Relaxed structures from a DFT study of an N vacancy near the interface of SiO2 on GaN(1-100)

They can include metastable forms and reference structures, such as a clean host or a free molecule. Learned potentials proposed many of the starting structures, and made any amorphous part.

A periodic cell (Ga80H4N79O70Si35, charge -2, net moment 1 μB), relaxed in r2SCAN:
268
Lattice="12.7344 0 0 0 10.3688 0 -0.7418 0.9081 25.2844" pbc="T T T"
N 10.895 4.729 0.406
Ga 10.91 2.757 0.611
N 4.538 4.924 0.609
Ga 10.92 7.958 0.647
Ga 1.388 8.064 0.617
N 10.841 9.913 0.632
N 1.455 10.046 0.596
Ga 1.389 2.814 0.683
N 7.72 4.656 0.704
N 1.382 4.767 0.662
Ga 7.732 8.024 0.692
Ga 4.555 8.072 0.801
N 4.61 10.012 0.854
N 7.691 9.972 0.94
Ga 4.608 2.941 0.994
Ga 7.681 2.761 1.256
Ga 12.513 0.259 1.499
Ga 12.476 5.437 1.474
N 12.511 2.203 1.578
Ga 6.154 5.437 1.648
Ga 9.332 5.377 1.555
Ga 2.955 5.497 1.596
N 9.345 7.323 1.625
N 12.538 7.391 1.578
Ga 9.342 0.219 1.746
Ga 2.981 0.291 1.712
N 9.479 2.145 1.748
N 2.907 2.224 1.7
N 2.913 7.436 1.661
N 6.159 7.38 1.676
Ga 6.14 0.31 1.926
Ga 6.185 2.775 3.249
N 12.505 4.787 3.346
Ga 12.516 2.822 3.419
N 2.961 4.804 3.429
N 9.359 4.762 3.418
Ga 12.528 8.01 3.423
N 12.528 9.973 3.371
Ga 2.977 2.844 3.506
Ga 9.373 2.801 3.542
N 6.15 4.802 3.477
Ga 2.945 8.02 3.501
Ga 6.163 7.954 3.529
Ga 9.349 7.962 3.47
N 9.36 9.913 3.539
N 2.964 9.971 3.511
N 6.158 9.869 3.67
Ga 1.353 5.424 4.336
Ga 10.945 5.412 4.346
Ga 1.355 0.248 4.373
Ga 4.558 0.243 4.446
Ga 10.965 0.221 4.385
N 1.359 2.2 4.39
N 4.595 2.192 4.381
N 7.771 2.157 4.441
N 10.98 2.174 4.429
Ga 4.556 5.409 4.383
Ga 7.759 5.381 4.377
N 7.775 7.33 4.423
N 1.352 7.376 4.407
N 4.53 7.359 4.421
N 10.961 7.361 4.388
Ga 7.769 0.216 4.462
Ga 1.369 2.828 6.217
Ga 4.59 2.823 6.205
Ga 7.753 2.809 6.238
Ga 10.945 2.819 6.243
N 1.364 4.784 6.192
N 4.562 4.776 6.232
N 7.764 4.765 6.232
N 10.941 4.776 6.203
Ga 1.373 8.009 6.244
Ga 7.761 7.991 6.248
Ga 10.956 7.999 6.229
N 1.368 9.963 6.217
N 10.955 9.952 6.23
Ga 4.548 8.006 6.25
N 7.767 9.938 6.292
N 4.546 9.957 6.274
N 2.975 2.188 7.119
Ga 2.959 5.418 7.125
Ga 6.166 5.41 7.136
Ga 9.355 5.405 7.144
Ga 12.521 5.418 7.143
N -0.207 2.182 7.165
N 6.164 2.177 7.162
N 9.355 2.182 7.182
N -0.198 7.369 7.202
N 2.955 7.371 7.197
N 6.148 7.362 7.163
N 9.368 7.357 7.158
Ga -0.204 10.596 7.157
Ga 2.954 10.603 7.151
Ga 6.153 10.591 7.155
Ga 9.365 10.596 7.156
Ga 2.972 2.825 8.941
Ga -0.22 2.826 8.98
Ga 6.166 2.829 8.976
Ga 9.342 2.822 9.011
N -0.22 4.782 8.994
N 2.957 4.782 8.968
N 6.171 4.782 8.989
N 9.354 4.773 8.999
Ga -0.179 8.005 9.049
Ga 2.957 8.013 9.047
Ga 6.143 8.003 8.995
Ga 9.371 8.005 8.98
N -0.204 9.954 8.996
N 2.957 9.96 8.99
N 6.146 9.953 8.988
N 9.356 9.96 8.997
N 1.38 2.167 9.854
N 4.568 2.172 9.861
N 10.934 2.19 9.945
Ga 1.373 5.445 9.9
Ga 4.559 5.431 9.865
Ga 7.768 5.396 9.925
Ga 10.931 5.403 9.944
N 7.765 7.348 9.863
Ga 1.382 10.571 9.929
Ga 4.551 10.582 9.9
Ga 7.739 10.614 9.869
Ga 10.947 10.6 9.907
N 7.741 2.2 9.953
N 4.552 7.38 9.982
N 10.953 7.356 9.953
N 1.402 7.389 10.078
Ga 4.552 2.839 11.649
Ga 1.38 2.861 11.624
Ga 7.772 8.026 11.641
N 1.36 4.823 11.719
N 4.562 4.796 11.678
N 10.949 9.946 11.731
N 4.532 9.952 11.731
N 7.722 9.972 11.678
Ga 7.714 2.828 11.803
Ga 10.941 2.841 11.772
N 7.787 4.77 11.8
N 10.906 4.789 11.808
Ga 4.571 8.015 11.841
Ga 10.958 7.997 11.766
N 1.387 9.926 11.763
Ga 1.415 8.001 12.003
N 2.952 2.222 12.521
N -0.161 2.139 12.616
N 9.336 2.143 12.647
Ga 2.983 5.413 12.647
Ga 6.146 5.372 12.644
N 6.252 7.33 12.623
Ga 9.325 10.578 12.59
N 6.088 2.135 12.722
Ga -0.213 5.361 12.746
N 9.321 7.417 12.658
Ga -0.201 10.536 12.69
Ga 6.133 10.539 12.662
Ga 2.961 10.607 12.715
Ga 9.342 5.435 12.803
N -0.245 7.315 12.915
N 3.114 7.362 13.134
H 9.361 2.42 13.63
Si 0.039 2.756 14.239
Si 2.895 2.861 14.157
O 2.884 4.448 14.157
O 5.989 4.41 14.188
O 6.099 9.539 14.2
O 9.171 9.776 14.198
H 2.888 10.292 14.197
Si 5.755 2.837 14.315
O -0.193 4.337 14.262
Si 6.379 7.965 14.263
Si 9.223 8.179 14.258
O -0.226 9.612 14.281
Si 12.152 8.069 14.51
O 9.461 5.033 14.592
O 1.509 2.301 14.791
O 4.273 2.357 14.828
Si 3.642 7.473 14.892
O 7.836 7.604 14.906
O 5.225 7.087 14.983
O 10.607 7.752 14.957
O 11.653 1.922 15.06
O 6.68 2.154 15.42
O 3.675 8.913 15.694
O 0.169 7.376 15.76
O 2.864 6.441 15.866
Si 9.359 4.717 16.16
O 7.898 4.146 16.527
Si 11.368 2.299 16.597
O 10.381 3.545 16.611
Si 7.261 2.709 16.812
O 8.24 1.491 17.147
O 9.617 5.885 17.249
O 0.034 2.722 17.27
Si 3.896 9.169 17.291
O 10.773 1.042 17.421
Si 0.101 7.594 17.373
Si 2.791 6.422 17.492
O 0.406 9.174 17.568
O 2.801 10.307 17.671
O 1.247 6.596 17.948
O 6.263 2.954 18.043
O 3.633 7.719 17.984
O 5.291 9.638 17.996
Si 9.355 1.095 18.203
O 3.423 5.102 18.176
O 11.484 7.308 18.191
Si 1.438 9.992 18.489
Si 10.12 6.553 18.624
Si 0.428 2.509 18.82
O 9.015 10.044 18.812
O 0.805 0.968 19.079
O 1.647 3.463 19.127
O 8.938 7.529 19.13
O 9.403 2.263 19.325
O 4.151 2.815 19.409
Si 3.103 4.033 19.361
Si 5.74 2.569 19.513
Si 5.625 9.86 19.597
O 1.825 9 19.677
O 6.058 1.028 19.827
O 11.944 2.95 19.762
Si 8.545 8.911 19.845
O 10.439 5.617 19.93
O 6.927 8.983 20.044
Si 10.586 2.408 20.43
O 4.295 9.597 20.507
O 6.416 3.429 20.707
O 3.115 4.696 20.821
Si 2.912 8.787 20.838
O 10.882 0.915 20.938
O 3.343 7.252 20.883
O 8.166 5.351 21.141
O 5.476 5.804 21.244
O 9.409 9.104 21.214
Si 9.767 5.104 21.33
O 10.084 3.516 21.482
Si 3.876 5.905 21.542
Si 6.704 4.782 21.55
O 12.038 9.009 21.796
Si 10.69 9.93 21.807
O 2.05 9.161 22.14
O 10.367 5.793 22.694
Si 0.574 9.306 22.806
O 3.429 5.849 23.097
O 0.312 10.891 23.124
O 6.741 4.599 23.159
O 10.448 10.473 23.295
O 8.16 0.897 23.857
O 2.634 0.981 23.851
O 8.261 6.553 23.897
O 5.415 11.197 23.922
Si 9.864 6.477 24.102
O 5.63 6.746 24.062
O 0.548 8.435 24.157
Si 9.723 1.109 24.302
Si 1.087 1.323 24.274
Si 6.901 5.79 24.261
O 10.393 7.957 24.344
O 10.137 2.656 24.355
O 0.735 2.877 24.352
Si 4.036 6.661 24.358
O 3.549 8.176 24.466
H 7.056 8.726 24.464
Si 4.014 1.376 24.581
Si 6.813 1.287 24.658
O 4.034 2.969 24.705
O 6.778 2.845 24.943
H 0.676 6.018 24.983

A periodic cell (Ga80H4N79O70Si35, charge +2, net moment 1 μB), relaxed in r2SCAN:
268
Lattice="12.7344 0 0 0 10.3688 0 -0.7418 0.9081 25.2844" pbc="T T T"
N 10.879 4.698 0.439
Ga 4.195 3.077 0.519
Ga 10.857 2.734 0.615
N 4.494 4.932 0.577
Ga 1.373 8.078 0.596
N 10.855 9.885 0.646
N 1.471 10.072 0.598
Ga 1.292 2.818 0.699
N 7.652 4.528 0.741
N 1.365 4.768 0.672
Ga 10.916 7.928 0.652
Ga 7.747 7.992 0.679
Ga 4.565 8.107 0.826
N 7.722 9.969 0.915
N 4.667 10.092 0.874
Ga 7.627 2.631 1.147
Ga 12.51 0.233 1.511
Ga 12.45 5.435 1.489
N 12.468 2.181 1.596
Ga 9.311 5.33 1.554
Ga 6.144 5.427 1.634
Ga 2.908 5.55 1.609
N 9.328 7.284 1.627
N 12.544 7.386 1.584
Ga 9.374 0.193 1.748
Ga 2.985 0.3 1.702
N 2.944 2.263 1.659
N 6.157 7.368 1.677
N 2.916 7.475 1.657
N 9.395 2.132 1.765
Ga 6.222 0.262 1.884
Ga 12.512 2.821 3.437
N 6.142 4.737 3.443
N 2.963 4.823 3.417
N 9.35 4.75 3.425
N 12.502 4.781 3.356
Ga 12.529 8.002 3.429
N 12.536 9.964 3.379
Ga 6.21 2.763 3.462
Ga 2.977 2.874 3.494
Ga 9.35 7.94 3.471
Ga 2.941 8.031 3.508
Ga 6.168 7.976 3.527
N 9.365 9.897 3.539
N 2.972 9.99 3.495
Ga 9.399 2.802 3.554
N 6.169 9.934 3.631
Ga 1.345 5.427 4.348
Ga 1.356 0.245 4.379
Ga 10.974 0.201 4.4
N 1.379 2.203 4.366
N 4.584 2.189 4.368
N 7.787 2.159 4.445
N 10.982 2.158 4.434
Ga 4.553 5.417 4.383
Ga 7.761 5.38 4.38
Ga 10.943 5.406 4.358
N 7.758 7.329 4.419
N 1.359 7.376 4.409
N 4.545 7.369 4.409
N 10.96 7.353 4.392
Ga 4.546 0.234 4.457
Ga 7.8 0.203 4.479
Ga 1.373 2.822 6.216
Ga 4.583 2.822 6.227
N 1.365 4.776 6.188
N 4.564 4.773 6.215
N 7.761 4.761 6.222
N 10.939 4.765 6.205
Ga 10.957 7.987 6.242
N 10.96 9.94 6.237
N 1.373 9.959 6.213
Ga 7.768 2.81 6.268
Ga 10.95 2.81 6.256
Ga 1.372 8.004 6.253
Ga 4.551 7.996 6.261
Ga 7.763 7.979 6.261
N 4.552 9.95 6.265
N 7.77 9.931 6.288
N 2.977 2.179 7.113
Ga 2.957 5.412 7.126
Ga 6.167 5.404 7.143
N -0.198 2.171 7.16
N 6.165 2.169 7.15
N 9.359 2.169 7.184
Ga 9.357 5.397 7.155
Ga 12.52 5.407 7.151
N 9.367 7.347 7.162
N -0.195 7.359 7.206
N 2.958 7.365 7.194
N 6.148 7.353 7.163
Ga -0.198 10.585 7.169
Ga 2.955 10.592 7.158
Ga 6.158 10.582 7.16
Ga 9.372 10.581 7.172
Ga 2.972 2.815 8.947
Ga -0.217 2.813 8.986
Ga 6.171 2.815 8.982
Ga 9.348 2.81 9.024
N -0.219 4.769 8.991
N 2.957 4.771 8.959
N 6.174 4.767 8.981
N 9.355 4.76 8.998
Ga 6.149 7.992 9
Ga 9.371 7.991 8.995
N -0.196 9.942 9.005
N 2.96 9.947 8.989
N 6.151 9.941 8.982
N 9.36 9.946 9.002
Ga -0.183 7.993 9.059
Ga 2.958 8.001 9.05
N 1.385 2.153 9.856
N 4.569 2.16 9.856
N 10.94 2.177 9.946
Ga 1.372 5.427 9.9
Ga 4.562 5.412 9.859
Ga 7.77 5.382 9.933
N 7.761 7.335 9.869
Ga 1.389 10.56 9.94
Ga 4.557 10.573 9.894
Ga 7.742 10.6 9.878
Ga 10.951 10.586 9.921
N 7.742 2.187 9.95
Ga 10.932 5.388 9.953
N 10.954 7.343 9.959
N 4.553 7.363 9.971
N 1.403 7.374 10.078
Ga 1.376 2.838 11.635
Ga 4.562 2.818 11.652
N 1.357 4.801 11.713
N 4.566 4.775 11.664
Ga 7.77 8.008 11.654
N 4.548 9.93 11.723
N 10.953 9.929 11.739
N 7.722 9.954 11.68
Ga 7.721 2.814 11.809
Ga 10.943 2.828 11.784
N 7.788 4.756 11.799
N 10.909 4.774 11.809
Ga 4.591 7.997 11.819
Ga 10.95 7.981 11.78
N 1.398 9.907 11.788
Ga 1.386 7.981 11.996
N 2.958 2.2 12.533
N -0.157 2.124 12.62
N 9.339 2.128 12.647
Ga 6.15 5.349 12.647
Ga 2.981 5.353 12.621
N 6.237 7.311 12.638
Ga 9.327 10.565 12.6
N 6.091 2.125 12.717
N 9.314 7.405 12.662
Ga -0.207 10.529 12.706
Ga 6.148 10.534 12.665
Ga 2.983 10.591 12.711
Ga -0.217 5.344 12.759
Ga 9.345 5.424 12.812
N -0.243 7.3 12.922
N 3.099 7.33 13.081
H 9.361 2.4 13.633
Si 2.906 2.847 14.174
O 2.912 4.436 14.162
O 5.948 4.4 14.187
O 6.039 9.534 14.203
O 9.138 9.764 14.198
Si 0.05 2.736 14.253
Si 5.76 2.819 14.323
O -0.152 4.321 14.263
Si 6.363 7.966 14.271
Si 9.21 8.169 14.267
O -0.187 9.6 14.284
Si 12.15 8.066 14.527
O 9.486 5.057 14.59
O 1.526 2.261 14.788
O 4.278 2.307 14.831
Si 3.596 7.393 14.792
O 7.813 7.599 14.908
O 5.173 7.138 15.017
O 10.603 7.76 14.95
H 3.395 9.788 15.001
O 11.662 1.91 15.067
O 6.7 2.14 15.408
O 3.594 9.003 15.591
O 2.785 6.494 15.828
O 0.157 7.397 15.79
Si 9.367 4.73 16.161
O 7.9 4.156 16.487
Si 11.378 2.317 16.604
O 10.381 3.551 16.594
Si 7.289 2.713 16.798
O 8.273 1.5 17.132
O 0.047 2.774 17.254
O 9.624 5.892 17.253
Si 3.891 9.264 17.329
O 10.808 1.065 17.445
Si 0.074 7.643 17.401
Si 2.768 6.462 17.468
O 0.363 9.232 17.577
O 2.75 10.365 17.564
O 3.672 7.767 17.842
O 6.28 2.963 18.017
O 1.259 6.687 17.975
O 5.277 9.738 17.994
O 3.422 5.162 18.149
Si 9.374 1.1 18.201
O 11.471 7.331 18.221
Si 1.407 10.067 18.462
Si 10.11 6.558 18.638
Si 0.424 2.587 18.813
O 9.05 10.036 18.789
O 0.838 1.051 19.072
O 1.619 3.571 19.136
O 8.921 7.523 19.149
O 9.392 2.254 19.34
O 4.125 2.829 19.314
Si 3.106 4.072 19.327
Si 5.718 2.613 19.476
O 1.883 9.082 19.622
Si 5.652 9.92 19.613
O 11.924 2.989 19.747
Si 8.564 8.926 19.836
O 6.054 1.087 19.852
O 10.429 5.62 19.945
O 6.944 9.03 20.029
Si 10.583 2.422 20.428
O 4.326 9.614 20.509
O 6.338 3.517 20.671
O 3.205 4.704 20.803
O 3.304 7.276 20.817
Si 2.926 8.829 20.808
O 10.909 0.942 20.96
O 8.162 5.367 21.189
O 5.506 5.936 21.249
O 9.428 9.126 21.211
Si 9.762 5.098 21.336
O 10.075 3.513 21.498
Si 6.677 4.839 21.527
Si 3.899 5.964 21.489
O 12.076 9.027 21.769
Si 10.719 9.938 21.786
O 2.075 9.188 22.122
O 10.347 5.774 22.723
Si 0.597 9.33 22.78
O 6.643 4.62 23.146
O 3.461 5.92 23.068
O 0.354 10.922 23.115
O 10.538 10.435 23.313
O 8.221 11.136 23.824
O 2.672 0.992 23.883
O 5.454 11.12 23.903
O 8.241 6.511 24.005
Si 9.856 6.447 24.118
O 0.57 8.466 24.145
O 5.649 6.79 24.169
Si 9.769 1.057 24.289
Si 1.114 1.337 24.27
Si 6.868 5.748 24.276
Si 4.044 6.738 24.321
O 10.132 2.617 24.381
O 0.852 2.916 24.381
O 10.395 7.92 24.37
H 7.062 8.75 24.448
Si 4.08 1.343 24.544
O 3.556 8.241 24.485
Si 6.881 1.208 24.581
O 4.224 2.952 24.622
O 6.904 2.777 24.813
H 0.64 6.015 24.989

A periodic cell (Ga80H4N79O70Si35, charge -2, net moment 1 μB), relaxed in r2SCAN:
268
Lattice="12.7344 0 0 0 10.3688 0 -0.7418 0.9081 25.2844" pbc="T T T"
N 10.889 4.665 0.428
Ga 10.891 2.691 0.598
N 4.491 4.96 0.627
Ga 7.772 7.926 0.633
Ga 1.402 8.075 0.607
N 10.897 9.848 0.627
N 1.512 10.06 0.578
Ga 1.378 2.818 0.696
N 1.371 4.769 0.678
Ga 10.919 7.891 0.652
N 7.63 4.407 0.776
Ga 4.603 8.111 0.82
N 7.823 9.851 0.818
N 4.718 10.074 0.9
Ga 7.633 2.426 1.128
Ga 4.611 3.027 1.162
Ga 12.549 0.239 1.487
Ga 12.46 5.412 1.482
N 12.503 2.18 1.578
Ga 9.287 5.263 1.553
Ga 2.93 5.531 1.609
N 9.343 7.227 1.62
N 12.554 7.37 1.568
Ga 9.401 0.164 1.717
Ga 3.026 0.302 1.71
N 2.893 2.227 1.707
Ga 6.13 5.413 1.662
N 6.192 7.362 1.669
N 2.933 7.474 1.655
Ga 6.375 0.322 1.836
N 9.47 2.098 1.759
Ga 5.958 2.894 3.306
Ga 12.48 2.811 3.417
N 9.337 4.744 3.434
N 2.946 4.821 3.44
N 12.489 4.777 3.353
Ga 12.523 8.002 3.413
N 12.529 9.964 3.363
Ga 9.338 2.791 3.529
Ga 2.922 2.854 3.52
N 6.15 4.861 3.52
Ga 9.338 7.942 3.45
Ga 2.938 8.039 3.5
Ga 6.171 7.989 3.504
N 9.35 9.899 3.523
N 2.959 9.985 3.507
N 6.162 9.931 3.592
Ga 1.333 5.429 4.345
Ga 10.929 5.406 4.343
Ga 4.554 0.243 4.434
Ga 10.955 0.212 4.372
Ga 1.346 0.251 4.37
Ga 7.755 0.255 4.431
N 1.316 2.203 4.398
N 4.504 2.185 4.443
N 7.671 2.211 4.362
N 10.941 2.165 4.426
Ga 7.758 5.412 4.396
Ga 4.535 5.451 4.4
N 1.347 7.381 4.403
N 4.535 7.398 4.412
N 7.767 7.36 4.422
N 10.952 7.356 4.377
Ga 1.342 2.834 6.225
Ga 4.55 2.837 6.242
Ga 7.718 2.83 6.199
Ga 10.922 2.825 6.237
N 1.348 4.79 6.198
N 4.543 4.794 6.238
N 7.751 4.782 6.239
N 10.926 4.781 6.203
Ga 1.361 8.016 6.243
Ga 7.752 8.018 6.243
Ga 10.944 8.002 6.221
N 1.358 9.971 6.213
N 10.943 9.955 6.22
Ga 4.541 8.02 6.253
N 4.543 9.967 6.263
N 7.752 9.97 6.262
N 2.94 2.196 7.138
Ga 2.94 5.431 7.134
Ga 6.152 5.427 7.14
Ga 9.342 5.416 7.147
Ga 12.504 5.425 7.146
Ga 2.944 10.611 7.147
Ga 6.144 10.61 7.148
Ga 9.351 10.609 7.142
N 6.146 2.195 7.155
N 9.319 2.195 7.155
N 12.5 2.188 7.166
N -0.211 7.376 7.197
N 2.946 7.384 7.194
N 6.143 7.379 7.16
N 9.355 7.37 7.152
Ga 12.517 10.602 7.152
Ga -0.238 2.835 8.982
Ga 2.95 2.836 8.954
Ga 6.155 2.842 8.974
Ga 9.323 2.832 8.995
N -0.233 4.79 8.996
N 2.943 4.793 8.974
N 6.158 4.795 8.99
N 9.343 4.783 8.997
Ga -0.191 8.014 9.046
Ga 2.946 8.023 9.048
Ga 6.133 8.016 8.994
Ga 9.361 8.017 8.977
N -0.216 9.963 8.992
N 2.947 9.969 8.985
N 6.137 9.966 8.979
N 9.343 9.972 8.984
N 1.36 2.175 9.86
N 4.555 2.183 9.857
N 7.728 2.211 9.945
N 10.913 2.2 9.938
Ga 4.547 5.443 9.868
Ga 7.757 5.407 9.924
Ga 10.918 5.412 9.947
Ga 1.359 5.456 9.905
N 7.755 7.36 9.861
Ga 1.37 10.579 9.928
Ga 4.541 10.593 9.897
Ga 7.729 10.624 9.864
Ga 10.934 10.609 9.901
N 4.542 7.392 9.981
N 10.941 7.366 9.952
N 1.389 7.399 10.077
Ga 1.369 2.872 11.629
Ga 4.543 2.85 11.646
Ga 7.764 8.035 11.64
N 1.35 4.833 11.724
N 4.553 4.807 11.68
N 4.523 9.962 11.727
N 7.713 9.981 11.673
N 10.939 9.956 11.726
Ga 7.705 2.838 11.795
Ga 10.929 2.851 11.769
N 7.778 4.781 11.796
N 10.896 4.799 11.811
Ga 4.559 8.024 11.844
Ga 10.95 8.007 11.767
N 1.377 9.937 11.763
Ga 1.408 8.011 12.007
N 2.945 2.233 12.523
N -0.172 2.15 12.618
N 9.325 2.152 12.643
Ga 6.138 5.382 12.644
N 6.244 7.339 12.623
Ga 9.315 10.588 12.586
N 6.08 2.144 12.71
Ga -0.223 5.373 12.749
Ga 2.974 5.425 12.652
N 9.313 7.427 12.659
Ga -0.212 10.546 12.689
Ga 6.125 10.548 12.656
Ga 2.953 10.617 12.714
Ga 9.33 5.444 12.805
N -0.254 7.327 12.924
N 3.108 7.372 13.147
H 9.346 2.431 13.626
Si 0.037 2.768 14.239
Si 2.897 2.871 14.159
O 5.992 4.416 14.187
O 2.887 4.458 14.162
O 6.091 9.549 14.196
O 9.167 9.786 14.195
H 2.885 10.299 14.196
Si 5.759 2.841 14.305
O -0.199 4.349 14.265
Si 6.372 7.975 14.263
Si 9.216 8.19 14.259
O -0.241 9.627 14.282
Si 12.142 8.084 14.519
O 9.428 5.04 14.597
O 1.508 2.313 14.79
O 4.278 2.365 14.827
Si 3.64 7.479 14.904
O 7.829 7.618 14.908
O 5.224 7.093 14.988
O 10.598 7.76 14.961
O 11.656 1.935 15.066
O 6.707 2.149 15.387
O 3.68 8.922 15.703
O 0.161 7.409 15.78
O 2.865 6.451 15.887
Si 9.337 4.723 16.166
Si 11.369 2.325 16.599
O 10.367 3.557 16.607
O 7.886 4.137 16.552
Si 7.252 2.691 16.799
O 8.229 1.475 17.158
O 0.029 2.772 17.272
O 9.601 5.892 17.253
Si 3.903 9.182 17.298
O 10.782 1.067 17.423
Si 0.093 7.613 17.396
Si 2.788 6.441 17.514
O 0.397 9.191 17.61
O 2.807 10.321 17.672
O 6.205 2.913 17.991
O 1.244 6.62 17.966
O 3.628 7.74 18
O 5.306 9.64 18.003
Si 9.361 1.093 18.201
O 3.417 5.127 18.212
O 11.477 7.298 18.211
Si 1.444 10.029 18.499
Si 10.11 6.543 18.635
Si 0.414 2.554 18.823
O 9.071 10.029 18.806
O 0.821 1.019 19.063
O 8.934 7.521 19.148
O 1.601 3.539 19.168
O 9.386 2.246 19.338
O 4.091 2.783 19.357
Si 3.088 4.04 19.379
Si 5.686 2.566 19.471
Si 5.654 9.86 19.601
O 1.835 9.072 19.713
O 6.034 1.042 19.835
O 11.913 2.965 19.756
O 10.402 5.594 19.939
Si 8.591 8.918 19.858
O 6.976 9.022 20.061
Si 10.572 2.402 20.437
O 4.347 9.54 20.52
O 6.338 3.483 20.634
O 3.273 7.213 20.816
Si 2.94 8.776 20.833
O 3.176 4.649 20.862
O 10.899 0.921 20.953
O 8.131 5.33 21.189
O 5.472 5.883 21.244
O 9.487 9.091 21.213
Si 9.733 5.081 21.342
O 10.055 3.495 21.494
Si 6.644 4.79 21.536
Si 3.869 5.925 21.539
O -0.583 9.031 21.746
Si 10.778 9.912 21.794
O 2.149 9.141 22.18
O 10.338 5.765 22.705
Si 0.657 9.322 22.798
O 6.583 4.524 23.131
O 3.423 5.917 23.096
O 0.47 10.918 23.091
O 10.646 10.406 23.316
O 8.294 11.021 23.73
O 2.748 1.183 23.91
O 5.489 11.226 23.904
O 8.215 6.343 23.991
Si 9.824 6.394 24.131
O 0.557 8.453 24.148
O 5.635 6.67 24.168
Si 9.811 1.007 24.275
Si 1.161 1.376 24.274
Si 6.829 5.609 24.318
O 10.309 7.893 24.343
O 10.179 2.565 24.352
O 0.731 2.911 24.35
Si 4.03 6.685 24.386
H 7.069 8.573 24.415
Si 6.981 1.167 24.527
O 3.613 8.225 24.479
Si 4.151 1.463 24.648
O 7.214 2.727 24.726
O 4.346 3.031 24.921
H 0.663 6.012 24.996
